Relaxed structures from a DFT study of an adlayer of CH3 on Co/Si-terminated CoSi2(110)

They can include metastable forms and reference structures, such as a clean host or a free molecule. Learned potentials proposed many of the starting structures, and made any amorphous part.

A slab (C10Co30H30Si60), relaxed in rev-vdW-DF2 with the first 54 atoms held:
130
Lattice="11.3475 0 0 -3.7825 10.6985 0 0 0 22.5" pbc="T T F"
Co 0 0 6
Si 6.935 0.446 6
Si 9.456 1.337 6
Co 5.043 1.783 6
Si 0.63 2.229 6
Si 3.152 3.12 6
Co -1.261 3.566 6
Si 5.674 4.012 6
Si 8.195 4.904 6
Co 3.783 5.349 6
Si -0.63 5.795 6
Si 1.891 6.687 6
Co -2.522 7.132 6
Si 4.413 7.578 6
Si 6.935 8.47 6
Co 2.522 8.915 6
Si -1.891 9.361 6
Si 0.63 10.253 6
Si 1.261 0.446 7.891
Co 8.195 0.892 7.891
Si 3.783 1.337 7.891
Si 6.304 2.229 7.891
Co 1.891 2.675 7.891
Si 8.826 3.12 7.891
Si 0 4.012 7.891
Co 6.935 4.458 7.891
Si 2.522 4.904 7.891
Si 5.043 5.795 7.891
Co 0.63 6.241 7.891
Si 7.565 6.687 7.891
Si -1.261 7.578 7.891
Co 5.674 8.024 7.891
Si 1.261 8.47 7.891
Si 3.782 9.361 7.891
Co -0.63 9.807 7.891
Si 6.304 10.253 7.891
Co 0 0 9.783
Si 6.935 0.446 9.783
Si 9.456 1.337 9.783
Co 5.043 1.783 9.783
Si 0.63 2.229 9.783
Si 3.152 3.12 9.783
Co -1.261 3.566 9.783
Si 5.674 4.012 9.783
Si 8.195 4.904 9.783
Co 3.783 5.349 9.783
Si -0.63 5.795 9.783
Si 1.891 6.687 9.783
Co -2.522 7.132 9.783
Si 4.413 7.578 9.783
Si 6.935 8.47 9.783
Co 2.522 8.915 9.783
Si -1.891 9.361 9.783
Si 0.63 10.253 9.783
Si 3.769 1.333 11.624
Si 6.302 2.251 11.644
Si 8.831 3.079 11.643
Si 2.489 4.877 11.593
Si 7.548 6.652 11.615
Si 1.263 8.49 11.632
Si 6.298 10.208 11.625
Si 1.272 0.462 11.667
Co 8.2 0.876 11.73
Co 1.869 2.675 11.738
Si -0.016 4.026 11.699
Co 6.953 4.45 11.707
Si 5.03 5.821 11.651
Co 0.615 6.246 11.722
Si -1.272 7.572 11.722
Si 3.772 9.361 11.671
Co -0.64 9.793 11.685
Co 5.657 8.009 11.81
Si 2.025 6.818 13.313
Si 5.571 3.989 13.405
Co 3.732 5.332 13.408
Si 0.705 10.334 13.356
Co -3.776 10.69 13.406
Si 6.856 0.43 13.461
Si 9.564 1.377 13.464
Co 5.011 1.787 13.504
Si 3.178 3.126 13.482
Co 10.073 3.558 13.476
Si 8.3 4.928 13.461
Co 8.74 7.115 13.46
Si 7.016 8.54 13.509
Co 2.506 8.938 13.531
Si 0.611 2.189 13.636
Si -0.652 5.77 13.629
Si -1.894 9.307 13.569
Si 4.372 7.509 13.691
C 5.843 3.178 15.143
C 2.844 4.212 15.072
H 3.357 5.231 15.148
C 9.256 2.152 15.213
C 7.889 5.758 15.159
H 8.201 6.857 15.237
C 6.769 9.49 15.179
C 3.196 10.335 15.22
H 7.329 10.475 15.219
H 5.45 2.103 15.262
H 9.591 3.245 15.288
H 1.788 4.407 15.253
H 2.845 9.239 15.288
H 6.825 5.753 15.41
C -1.256 9.436 15.398
H 5.742 9.72 15.447
C 1.071 2.005 15.542
H 8.215 2.132 15.542
H 6.887 3.163 15.456
C -0.168 6.113 15.492
H -0.352 8.825 15.53
H 0.651 6.841 15.603
C 4.592 7.323 15.624
H 2.131 1.75 15.67
H 4.182 10.346 15.695
H -1.012 10.471 15.681
H 6.254 0.159 15.862
H 3.272 3.675 15.93
H 5.258 3.738 15.885
H 5.239 6.475 15.889
H 0.493 1.198 16.007
H 9.871 1.636 15.961
H 0.134 5.176 15.984
H 8.468 5.257 15.95
H -1.035 6.51 16.038
H 3.579 7.101 15.997
H 7.243 8.902 15.983
H 0.859 2.921 16.112
H -2.023 9.058 16.091
H 4.953 8.2 16.172

A slab (C10Co30H30Si60), relaxed in rev-vdW-DF2 with the first 54 atoms held:
130
Lattice="11.3475 0 0 -3.7825 10.6985 0 0 0 22.5" pbc="T T F"
Co 0 0 6
Si 6.935 0.446 6
Si 9.456 1.337 6
Co 5.043 1.783 6
Si 0.63 2.229 6
Si 3.152 3.12 6
Co -1.261 3.566 6
Si 5.674 4.012 6
Si 8.195 4.904 6
Co 3.783 5.349 6
Si -0.63 5.795 6
Si 1.891 6.687 6
Co -2.522 7.132 6
Si 4.413 7.578 6
Si 6.935 8.47 6
Co 2.522 8.915 6
Si -1.891 9.361 6
Si 0.63 10.253 6
Si 1.261 0.446 7.891
Co 8.195 0.892 7.891
Si 3.783 1.337 7.891
Si 6.304 2.229 7.891
Co 1.891 2.675 7.891
Si 8.826 3.12 7.891
Si 0 4.012 7.891
Co 6.935 4.458 7.891
Si 2.522 4.904 7.891
Si 5.043 5.795 7.891
Co 0.63 6.241 7.891
Si 7.565 6.687 7.891
Si -1.261 7.578 7.891
Co 5.674 8.024 7.891
Si 1.261 8.47 7.891
Si 3.782 9.361 7.891
Co -0.63 9.807 7.891
Si 6.304 10.253 7.891
Co 0 0 9.783
Si 6.935 0.446 9.783
Si 9.456 1.337 9.783
Co 5.043 1.783 9.783
Si 0.63 2.229 9.783
Si 3.152 3.12 9.783
Co -1.261 3.566 9.783
Si 5.674 4.012 9.783
Si 8.195 4.904 9.783
Co 3.783 5.349 9.783
Si -0.63 5.795 9.783
Si 1.891 6.687 9.783
Co -2.522 7.132 9.783
Si 4.413 7.578 9.783
Si 6.935 8.47 9.783
Co 2.522 8.915 9.783
Si -1.891 9.361 9.783
Si 0.63 10.253 9.783
Si 1.268 0.449 11.636
Si 3.779 1.318 11.624
Si 6.317 2.247 11.627
Si 8.823 3.091 11.634
Si 0.006 4.057 11.621
Si 2.507 4.877 11.625
Si 7.532 6.673 11.616
Si 3.791 9.381 11.628
Co 1.882 2.669 11.701
Co 6.904 4.469 11.673
Si 4.988 5.826 11.7
Si -1.282 7.577 11.697
Si 1.282 8.443 11.659
Co -0.658 9.782 11.707
Si 6.333 10.272 11.684
Co 8.232 0.896 11.776
Co 0.668 6.252 11.819
Co 5.634 8.023 11.778
Si 0.732 10.321 13.338
Si 0.523 2.185 13.411
Co 10.071 3.571 13.425
Si 5.572 3.967 13.396
Si 8.233 4.873 13.401
Si 7.074 8.583 13.373
Co 2.54 8.949 13.431
Si 6.891 0.407 13.476
Co 5.064 1.751 13.491
Si 3.216 3.05 13.457
Co 3.693 5.255 13.487
Si -0.729 5.77 13.495
Co 8.743 7.075 13.501
Co -3.689 10.678 13.511
Si -1.856 9.244 13.635
Si 9.516 1.354 13.674
Si 4.336 7.454 13.664
Si 1.938 6.785 13.75
C 1.029 1.358 15.084
C 6.026 3.101 15.074
C 7.824 5.763 15.076
H 2.113 1.27 15.214
H 5.564 2.06 15.236
H 7.106 2.994 15.217
H -1.038 3.724 15.172
C 2.983 3.897 15.186
C -0.554 4.765 15.157
H 6.749 5.818 15.247
H 8.205 6.838 15.233
H 2.711 9.164 15.181
C 3.241 10.177 15.165
H 0.603 0.309 15.258
H 3.355 4.975 15.271
H 0.468 4.623 15.5
C 4.917 7.52 15.523
C -1.261 9.255 15.473
H 4.24 9.985 15.55
C 9.263 1.333 15.62
H 1.956 3.906 15.554
H -0.471 8.512 15.623
C 1.481 6.862 15.655
H 5.722 8.244 15.735
H 0.406 6.97 15.833
H -0.868 10.225 15.813
H 6.429 0.051 15.895
H 8.247 1.584 15.946
H 0.6 1.929 15.92
H 3.606 3.346 15.901
H 5.601 3.686 15.903
H 8.296 5.202 15.894
H -1.115 5.298 15.937
H 5.254 6.53 15.858
H 9.532 0.357 16.05
H 9.938 2.076 16.06
H 1.969 7.735 16.109
H -2.123 8.982 16.105
H 1.814 5.98 16.219
H 4.055 7.781 16.153

A slab (C12Co30H36Si60), relaxed in rev-vdW-DF2 with the first 54 atoms held:
138
Lattice="11.3475 0 0 -3.7825 10.6985 0 0 0 22.5" pbc="T T F"
Co 0 0 6
Si 6.935 0.446 6
Si 9.456 1.337 6
Co 5.043 1.783 6
Si 0.63 2.229 6
Si 3.152 3.12 6
Co -1.261 3.566 6
Si 5.674 4.012 6
Si 8.195 4.904 6
Co 3.783 5.349 6
Si -0.63 5.795 6
Si 1.891 6.687 6
Co -2.522 7.132 6
Si 4.413 7.578 6
Si 6.935 8.47 6
Co 2.522 8.915 6
Si -1.891 9.361 6
Si 0.63 10.253 6
Si 1.261 0.446 7.891
Co 8.195 0.892 7.891
Si 3.783 1.337 7.891
Si 6.304 2.229 7.891
Co 1.891 2.675 7.891
Si 8.826 3.12 7.891
Si 0 4.012 7.891
Co 6.935 4.458 7.891
Si 2.522 4.904 7.891
Si 5.043 5.795 7.891
Co 0.63 6.241 7.891
Si 7.565 6.687 7.891
Si -1.261 7.578 7.891
Co 5.674 8.024 7.891
Si 1.261 8.47 7.891
Si 3.782 9.361 7.891
Co -0.63 9.807 7.891
Si 6.304 10.253 7.891
Co 0 0 9.783
Si 6.935 0.446 9.783
Si 9.456 1.337 9.783
Co 5.043 1.783 9.783
Si 0.63 2.229 9.783
Si 3.152 3.12 9.783
Co -1.261 3.566 9.783
Si 5.674 4.012 9.783
Si 8.195 4.904 9.783
Co 3.783 5.349 9.783
Si -0.63 5.795 9.783
Si 1.891 6.687 9.783
Co -2.522 7.132 9.783
Si 4.413 7.578 9.783
Si 6.935 8.47 9.783
Co 2.522 8.915 9.783
Si -1.891 9.361 9.783
Si 0.63 10.253 9.783
Si 3.769 1.308 11.602
Si 8.813 3.091 11.602
Si 2.508 4.874 11.602
Si 7.551 6.657 11.602
Si 1.247 8.44 11.602
Si 6.291 10.223 11.602
Si 1.265 0.457 11.666
Si 6.308 2.24 11.666
Si 0.004 4.023 11.667
Si 5.047 5.806 11.666
Si -1.257 7.589 11.666
Si 3.786 9.372 11.666
Co 8.197 0.879 11.759
Co 1.893 2.662 11.759
Co 6.936 4.445 11.76
Co 0.632 6.229 11.759
Co 5.675 8.011 11.759
Co -0.629 9.795 11.759
Co 11.317 0.044 13.408
Si 9.551 1.446 13.432
Co 5.012 1.828 13.407
Si 3.246 3.229 13.432
Co 10.055 3.611 13.408
Si 8.29 5.013 13.433
Co 3.751 5.393 13.408
Si 1.985 6.795 13.433
Co 8.795 7.177 13.407
Si 7.029 8.578 13.432
Co 2.49 8.96 13.407
Si 0.724 10.362 13.433
Si 6.888 0.44 13.616
Si 0.585 2.223 13.616
Si 5.628 4.005 13.617
Si -0.676 5.789 13.616
Si 4.367 7.572 13.616
Si -1.937 9.355 13.617
C 4.117 0.627 15.068
H 4.59 1.663 15.147
C 9.159 2.409 15.067
H 9.632 3.445 15.148
C 2.856 4.192 15.068
H 3.329 5.229 15.147
C 7.9 5.976 15.068
H 8.372 7.012 15.148
C 1.595 7.759 15.068
H 2.068 8.794 15.147
C 6.639 9.542 15.067
H 7.111 10.578 15.147
H 3.053 0.78 15.227
H 8.095 2.561 15.225
H 1.792 4.344 15.228
H 6.835 6.128 15.228
H 0.531 7.911 15.227
H 5.574 9.693 15.227
C 7.149 0.405 15.57
C 0.844 2.19 15.57
C 5.889 3.972 15.571
C -0.415 5.755 15.569
C 4.627 7.538 15.57
C -1.676 9.321 15.57
H 4.55 0.104 15.931
H 8.186 0.229 15.87
H 9.59 1.884 15.931
H 1.881 2.014 15.872
H 3.289 3.668 15.931
H 6.927 3.799 15.871
H 8.332 5.452 15.931
H 0.622 5.579 15.87
H 2.027 7.234 15.931
H 5.665 7.363 15.871
H 7.071 9.018 15.931
H -0.638 9.147 15.87
H 6.819 1.337 16.05
H 0.244 1.377 15.996
H 0.513 3.121 16.05
H 5.291 3.158 15.997
H -1.015 4.941 15.996
H -0.747 6.686 16.05
H 4.028 6.725 15.996
H -2.275 8.508 15.997
H 4.296 8.47 16.05
H 2.766 10.292 15.997
H 5.556 4.903 16.051
H -2.008 10.252 16.05

A slab (C12Co30H36Si60), relaxed in rev-vdW-DF2 with the first 54 atoms held:
138
Lattice="11.3475 0 0 -3.7825 10.6985 0 0 0 22.5" pbc="T T F"
Co 0 0 6
Si 6.935 0.446 6
Si 9.456 1.337 6
Co 5.043 1.783 6
Si 0.63 2.229 6
Si 3.152 3.12 6
Co -1.261 3.566 6
Si 5.674 4.012 6
Si 8.195 4.904 6
Co 3.783 5.349 6
Si -0.63 5.795 6
Si 1.891 6.687 6
Co -2.522 7.132 6
Si 4.413 7.578 6
Si 6.935 8.47 6
Co 2.522 8.915 6
Si -1.891 9.361 6
Si 0.63 10.253 6
Si 1.261 0.446 7.891
Co 8.195 0.892 7.891
Si 3.783 1.337 7.891
Si 6.304 2.229 7.891
Co 1.891 2.675 7.891
Si 8.826 3.12 7.891
Si 0 4.012 7.891
Co 6.935 4.458 7.891
Si 2.522 4.904 7.891
Si 5.043 5.795 7.891
Co 0.63 6.241 7.891
Si 7.565 6.687 7.891
Si -1.261 7.578 7.891
Co 5.674 8.024 7.891
Si 1.261 8.47 7.891
Si 3.782 9.361 7.891
Co -0.63 9.807 7.891
Si 6.304 10.253 7.891
Co 0 0 9.783
Si 6.935 0.446 9.783
Si 9.456 1.337 9.783
Co 5.043 1.783 9.783
Si 0.63 2.229 9.783
Si 3.152 3.12 9.783
Co -1.261 3.566 9.783
Si 5.674 4.012 9.783
Si 8.195 4.904 9.783
Co 3.783 5.349 9.783
Si -0.63 5.795 9.783
Si 1.891 6.687 9.783
Co -2.522 7.132 9.783
Si 4.413 7.578 9.783
Si 6.935 8.47 9.783
Co 2.522 8.915 9.783
Si -1.891 9.361 9.783
Si 0.63 10.253 9.783
Si 1.249 0.459 11.633
Si 3.794 1.324 11.633
Si 6.292 2.243 11.633
Si 8.838 3.107 11.633
Si -0.012 4.026 11.633
Si 2.533 4.89 11.633
Si 5.031 5.809 11.633
Si 7.577 6.673 11.633
Si -1.273 7.592 11.633
Si 1.273 8.456 11.633
Si 3.771 9.375 11.633
Si 6.316 10.239 11.633
Co 8.195 0.892 11.737
Co 1.891 2.675 11.736
Co 6.935 4.458 11.736
Co 0.63 6.241 11.737
Co 5.674 8.024 11.737
Co -0.63 9.807 11.737
Si 6.846 0.386 13.41
Si 9.544 1.398 13.41
Si 0.542 2.169 13.41
Si 3.24 3.181 13.41
Si 5.585 3.952 13.41
Si 8.283 4.964 13.41
Si -0.719 5.735 13.41
Si 1.979 6.747 13.41
Si 4.325 7.518 13.41
Si 7.022 8.53 13.41
Si -1.979 9.301 13.41
Si 0.718 10.313 13.41
Co -0.001 0 13.584
Co 5.043 1.783 13.584
Co -1.261 3.567 13.584
Co 3.782 5.349 13.584
Co -2.523 7.133 13.584
Co 2.522 8.916 13.584
C 4.072 0.373 15.158
C 0.968 1.409 15.159
C 9.116 2.157 15.159
C 6.012 3.192 15.158
C 2.812 3.939 15.158
C -0.292 4.975 15.158
C 7.855 5.723 15.158
C 4.75 6.758 15.16
C 1.551 7.506 15.159
C -1.553 8.541 15.159
C 6.594 9.289 15.159
C 3.49 10.324 15.158
H 0.955 0.289 15.253
H 4.084 1.492 15.252
H 5.999 2.073 15.252
H 9.128 3.276 15.254
H -0.304 3.855 15.251
H 2.822 5.059 15.252
H 4.737 5.639 15.254
H 7.865 6.843 15.25
H -1.567 7.422 15.254
H 1.563 8.625 15.254
H 3.477 9.205 15.252
H 6.605 10.408 15.253
H 3.045 0.126 15.422
H 1.996 1.655 15.423
H 8.088 1.909 15.422
H 7.039 3.439 15.422
H 1.785 3.691 15.422
H 0.735 5.222 15.423
H 6.827 5.475 15.421
H 5.778 7.005 15.425
H 0.523 7.258 15.422
H -0.526 8.788 15.423
H 5.567 9.041 15.423
H 4.517 10.571 15.423
H 6.607 0.027 15.933
H 0.303 1.811 15.934
H 9.781 1.755 15.934
H 3.477 3.538 15.933
H 5.347 3.594 15.933
H 8.52 5.323 15.934
H -0.958 5.375 15.934
H 2.216 7.103 15.934
H 4.084 7.16 15.934
H -2.218 8.944 15.934
H 7.259 8.888 15.934
H 0.955 10.67 15.934

A slab (C12Co30H36Si60), relaxed in rev-vdW-DF2 with the first 54 atoms held:
138
Lattice="11.3475 0 0 -3.7825 10.6985 0 0 0 22.5" pbc="T T F"
Co 0 0 6
Si 6.935 0.446 6
Si 9.456 1.337 6
Co 5.043 1.783 6
Si 0.63 2.229 6
Si 3.152 3.12 6
Co -1.261 3.566 6
Si 5.674 4.012 6
Si 8.195 4.904 6
Co 3.783 5.349 6
Si -0.63 5.795 6
Si 1.891 6.687 6
Co -2.522 7.132 6
Si 4.413 7.578 6
Si 6.935 8.47 6
Co 2.522 8.915 6
Si -1.891 9.361 6
Si 0.63 10.253 6
Si 1.261 0.446 7.891
Co 8.195 0.892 7.891
Si 3.783 1.337 7.891
Si 6.304 2.229 7.891
Co 1.891 2.675 7.891
Si 8.826 3.12 7.891
Si 0 4.012 7.891
Co 6.935 4.458 7.891
Si 2.522 4.904 7.891
Si 5.043 5.795 7.891
Co 0.63 6.241 7.891
Si 7.565 6.687 7.891
Si -1.261 7.578 7.891
Co 5.674 8.024 7.891
Si 1.261 8.47 7.891
Si 3.782 9.361 7.891
Co -0.63 9.807 7.891
Si 6.304 10.253 7.891
Co 0 0 9.783
Si 6.935 0.446 9.783
Si 9.456 1.337 9.783
Co 5.043 1.783 9.783
Si 0.63 2.229 9.783
Si 3.152 3.12 9.783
Co -1.261 3.566 9.783
Si 5.674 4.012 9.783
Si 8.195 4.904 9.783
Co 3.783 5.349 9.783
Si -0.63 5.795 9.783
Si 1.891 6.687 9.783
Co -2.522 7.132 9.783
Si 4.413 7.578 9.783
Si 6.935 8.47 9.783
Co 2.522 8.915 9.783
Si -1.891 9.361 9.783
Si 0.63 10.253 9.783
Si 3.771 1.309 11.605
Si 8.815 3.091 11.604
Si 2.511 4.875 11.604
Si 7.554 6.658 11.605
Si 1.249 8.441 11.604
Si 6.293 10.223 11.604
Si 1.267 0.458 11.665
Si 6.31 2.241 11.664
Si 0.005 4.024 11.666
Si 5.049 5.806 11.666
Si -1.255 7.59 11.664
Si 3.787 9.373 11.666
Co 8.198 0.88 11.759
Co 1.894 2.663 11.759
Co 6.938 4.446 11.76
Co 0.634 6.229 11.759
Co 5.676 8.012 11.759
Co -0.627 9.796 11.76
Co 11.322 0.045 13.408
Si 9.554 1.446 13.432
Co 5.019 1.83 13.408
Si 3.25 3.229 13.432
Co 10.059 3.611 13.408
Si 8.292 5.015 13.434
Co 3.756 5.395 13.409
Si 1.988 6.796 13.432
Co 8.802 7.179 13.407
Si 7.033 8.579 13.431
Co 2.493 8.961 13.408
Si 0.727 10.364 13.434
Si 6.894 0.44 13.621
Si 0.589 2.223 13.622
Si 5.634 4.007 13.624
Si -0.671 5.79 13.62
Si 4.371 7.573 13.62
Si -1.931 9.356 13.624
C 4.122 0.631 15.067
H 4.599 1.666 15.144
C 9.162 2.41 15.065
H 9.634 3.447 15.144
C 2.86 4.193 15.066
H 3.334 5.229 15.146
C 7.905 5.98 15.067
H 8.383 7.015 15.143
C 1.596 7.76 15.066
H 2.069 8.796 15.145
C 6.644 9.542 15.065
H 7.12 10.577 15.144
H 3.058 0.787 15.225
H 8.097 2.563 15.22
H 1.795 4.348 15.222
H 6.841 6.137 15.224
H 0.532 7.913 15.221
H 5.58 9.697 15.222
C 7.153 0.406 15.575
C 0.846 2.195 15.575
C 5.892 3.98 15.577
C -0.411 5.756 15.574
C 4.629 7.543 15.574
C -1.673 9.328 15.578
H 4.553 0.109 15.933
H 8.191 0.23 15.876
H 9.592 1.889 15.931
H 1.883 2.017 15.878
H 3.29 3.67 15.931
H 6.929 3.802 15.879
H 8.336 5.459 15.933
H 0.626 5.58 15.876
H 2.027 7.238 15.931
H 5.666 7.366 15.876
H 7.075 9.019 15.93
H -0.636 9.151 15.88
H 0.244 1.383 16.001
H 5.29 3.169 16.004
H -1.011 4.942 16
H 4.027 6.731 16
H -2.274 8.516 16.004
H 2.77 10.292 16
H 6.822 1.337 16.056
H 0.516 3.127 16.056
H 5.563 4.913 16.057
H -0.743 6.687 16.055
H 4.299 8.476 16.053
H -2.002 10.26 16.057

A slab (C12Co30H36Si60), relaxed in rev-vdW-DF2 with the first 54 atoms held:
138
Lattice="11.3475 0 0 -3.7825 10.6985 0 0 0 22.5" pbc="T T F"
Co 0 0 6
Si 6.935 0.446 6
Si 9.456 1.337 6
Co 5.043 1.783 6
Si 0.63 2.229 6
Si 3.152 3.12 6
Co -1.261 3.566 6
Si 5.674 4.012 6
Si 8.195 4.904 6
Co 3.783 5.349 6
Si -0.63 5.795 6
Si 1.891 6.687 6
Co -2.522 7.132 6
Si 4.413 7.578 6
Si 6.935 8.47 6
Co 2.522 8.915 6
Si -1.891 9.361 6
Si 0.63 10.253 6
Si 1.261 0.446 7.891
Co 8.195 0.892 7.891
Si 3.783 1.337 7.891
Si 6.304 2.229 7.891
Co 1.891 2.675 7.891
Si 8.826 3.12 7.891
Si 0 4.012 7.891
Co 6.935 4.458 7.891
Si 2.522 4.904 7.891
Si 5.043 5.795 7.891
Co 0.63 6.241 7.891
Si 7.565 6.687 7.891
Si -1.261 7.578 7.891
Co 5.674 8.024 7.891
Si 1.261 8.47 7.891
Si 3.782 9.361 7.891
Co -0.63 9.807 7.891
Si 6.304 10.253 7.891
Co 0 0 9.783
Si 6.935 0.446 9.783
Si 9.456 1.337 9.783
Co 5.043 1.783 9.783
Si 0.63 2.229 9.783
Si 3.152 3.12 9.783
Co -1.261 3.566 9.783
Si 5.674 4.012 9.783
Si 8.195 4.904 9.783
Co 3.783 5.349 9.783
Si -0.63 5.795 9.783
Si 1.891 6.687 9.783
Co -2.522 7.132 9.783
Si 4.413 7.578 9.783
Si 6.935 8.47 9.783
Co 2.522 8.915 9.783
Si -1.891 9.361 9.783
Si 0.63 10.253 9.783
Si 6.438 2.312 11.508
Si 0.145 4.003 11.529
Si -1.207 7.535 11.527
Si 1.109 8.489 11.52
Si 6.154 10.221 11.495
Si 1.214 0.465 11.643
Si 5.081 5.83 11.553
Si 3.751 9.358 11.647
Si 3.864 1.186 11.728
Co 2 2.587 11.738
Si 8.866 3.231 11.73
Si 2.636 4.804 11.716
Si 7.588 6.832 11.728
Co 5.635 8.042 11.727
Co 6.983 4.588 11.773
Co 0.753 6.208 11.89
Co -0.812 9.729 11.983
Co 8.168 0.921 12.122
Co 10.89 0.286 13.248
Co 2.376 8.472 13.244
Co 5.466 1.488 13.303
Si 0.484 2.346 13.388
Si 5.778 3.705 13.433
Co -1.124 3.966 13.374
Co 4.065 5.111 13.418
Si 4.347 7.375 13.449
Co -2.401 7.639 13.356
Si 3.461 2.879 13.543
Si -0.773 6.141 13.523
Si 8.291 5.26 13.591
Si 6.9 8.676 13.57
Si -2.314 9.865 13.723
Si 0.752 10.103 13.652
Si 9.395 1.871 13.828
Si 2.125 6.284 13.758
Si 3.181 10.528 13.763
C 0.442 3.458 14.933
H 6.014 1.697 15.041
C 6.273 2.808 15.03
H 1.332 4.082 14.985
H -0.436 4.214 14.991
C 4.89 6.42 15.025
H 4.649 5.288 15.069
C -0.989 7.126 15.123
H -1.873 7.849 15.115
H 7.342 2.859 15.213
H 5.962 6.467 15.188
H -0.112 7.73 15.329
C 3.248 2.612 15.466
C 7.902 5.329 15.507
C 6.507 8.843 15.476
C -2.274 10.532 15.527
C 0.646 9.799 15.579
C 3.643 10.204 15.598
H 2.389 0.44 15.72
H 0.626 0.462 15.708
C 1.897 6.176 15.696
H 3.95 1.849 15.82
C 9.31 1.94 15.779
H 2.251 2.327 15.794
H 6.96 4.883 15.827
H 5.52 8.524 15.802
H 6.64 9.885 15.79
H 4.705 10.351 15.768
H 0.321 2.898 15.868
H 5.722 3.203 15.894
H 7.914 6.367 15.859
H 4.363 6.808 15.906
H 1.394 9.048 15.861
H 3.399 9.167 15.867
H 3.5 3.555 15.973
H 8.708 4.796 16.03
H 0.885 5.92 16.02
H -1.206 6.461 15.968
H 7.255 8.25 16.023
H -0.31 9.471 15.976
H 4.705 0.032 16.096
H 9.477 2.967 16.128
H 2.582 5.434 16.127
H 2.148 7.155 16.131
H 10.121 1.316 16.186
H 8.379 1.59 16.221
H 6.871 0.168 16.277
H -2.296 9.708 16.256

A slab (C14Co30H42Si60), relaxed in rev-vdW-DF2 with the first 54 atoms held:
146
Lattice="11.3475 0 0 -3.7825 10.6985 0 0 0 22.5" pbc="T T F"
Co 0 0 6
Si 6.935 0.446 6
Si 9.456 1.337 6
Co 5.043 1.783 6
Si 0.63 2.229 6
Si 3.152 3.12 6
Co -1.261 3.566 6
Si 5.674 4.012 6
Si 8.195 4.904 6
Co 3.783 5.349 6
Si -0.63 5.795 6
Si 1.891 6.687 6
Co -2.522 7.132 6
Si 4.413 7.578 6
Si 6.935 8.47 6
Co 2.522 8.915 6
Si -1.891 9.361 6
Si 0.63 10.253 6
Si 1.261 0.446 7.891
Co 8.195 0.892 7.891
Si 3.783 1.337 7.891
Si 6.304 2.229 7.891
Co 1.891 2.675 7.891
Si 8.826 3.12 7.891
Si 0 4.012 7.891
Co 6.935 4.458 7.891
Si 2.522 4.904 7.891
Si 5.043 5.795 7.891
Co 0.63 6.241 7.891
Si 7.565 6.687 7.891
Si -1.261 7.578 7.891
Co 5.674 8.024 7.891
Si 1.261 8.47 7.891
Si 3.782 9.361 7.891
Co -0.63 9.807 7.891
Si 6.304 10.253 7.891
Co 0 0 9.783
Si 6.935 0.446 9.783
Si 9.456 1.337 9.783
Co 5.043 1.783 9.783
Si 0.63 2.229 9.783
Si 3.152 3.12 9.783
Co -1.261 3.566 9.783
Si 5.674 4.012 9.783
Si 8.195 4.904 9.783
Co 3.783 5.349 9.783
Si -0.63 5.795 9.783
Si 1.891 6.687 9.783
Co -2.522 7.132 9.783
Si 4.413 7.578 9.783
Si 6.935 8.47 9.783
Co 2.522 8.915 9.783
Si -1.891 9.361 9.783
Si 0.63 10.253 9.783
Si 0.087 4.108 11.492
Si 3.869 9.457 11.492
Si 6.347 2.198 11.594
Si -1.217 7.547 11.594
Si 1.231 0.44 11.667
Co 8.268 0.921 11.716
Si 3.755 1.326 11.68
Si 8.857 3.116 11.678
Co 6.96 4.448 11.708
Si 2.555 4.856 11.732
Si 5.013 5.79 11.667
Co 0.703 6.271 11.715
Si 7.537 6.675 11.68
Si 1.293 8.465 11.679
Co -0.605 9.797 11.709
Si 6.337 10.205 11.732
Co 1.745 2.638 11.996
Co 5.527 7.987 11.996
Si 5.535 3.859 13.242
Si -2.03 9.206 13.243
Co -0.983 3.533 13.278
Co 2.799 8.884 13.279
Si 6.86 0.458 13.391
Si -0.705 5.805 13.39
Co 5.076 1.757 13.508
Si 8.392 4.813 13.536
Co -2.489 7.105 13.508
Si 0.826 10.164 13.538
Si 9.584 1.401 13.578
Si 3.22 3.029 13.641
Co 3.849 5.245 13.587
Si 2.019 6.751 13.577
Si 7.002 8.377 13.641
Co -3.716 10.593 13.588
Si 0.602 2.021 13.959
Si 4.383 7.371 13.959
H 2.516 0.579 14.617
H 6.299 5.931 14.616
C 5.535 5.157 14.768
C -2.031 10.504 14.769
H -0.594 3.717 14.928
H 0.921 4.643 14.856
C -0.15 4.772 14.854
H 3.187 9.068 14.929
H 4.704 9.992 14.856
C 3.632 10.122 14.854
H 6.14 4.229 14.959
H -1.425 9.576 14.96
H 3.147 5.108 15.23
H 6.93 10.455 15.23
C 3.034 3.983 15.302
C 6.817 9.33 15.302
C 8.141 4.386 15.414
C 1.466 6.885 15.448
C 0.577 9.74 15.418
C 9.035 1.534 15.451
H 7.968 1.738 15.563
C 5.249 1.861 15.564
H 7.584 3.461 15.578
H 0.399 7.09 15.557
C -2.318 7.206 15.563
H 0.021 8.816 15.584
H 2.064 3.885 15.777
H -0.486 5.165 15.821
H 5.096 5.227 15.764
H 5.846 9.232 15.776
H 3.298 10.516 15.822
H -2.469 10.573 15.765
C 0.798 2.097 15.935
H 9.581 2.362 15.907
H 9.107 4.254 15.905
C 4.577 7.447 15.936
H 2.011 7.714 15.905
H 1.542 9.61 15.908
H 5.901 1.094 15.994
H 4.262 1.71 16.025
H 5.617 2.818 15.964
H 3.8 3.655 16.009
H 7.638 5.194 15.95
H -1.667 6.438 15.993
H 8.042 7.055 16.024
H -1.95 8.162 15.964
H 7.582 9.001 16.009
H 0.073 10.549 15.951
H 9.255 0.647 16.055
H 1.685 5.999 16.053
H 1.815 1.878 16.281
H 5.593 7.227 16.283
H 0.134 1.328 16.351
H 0.498 3.045 16.399
H 3.911 6.678 16.35
H 4.277 8.395 16.4
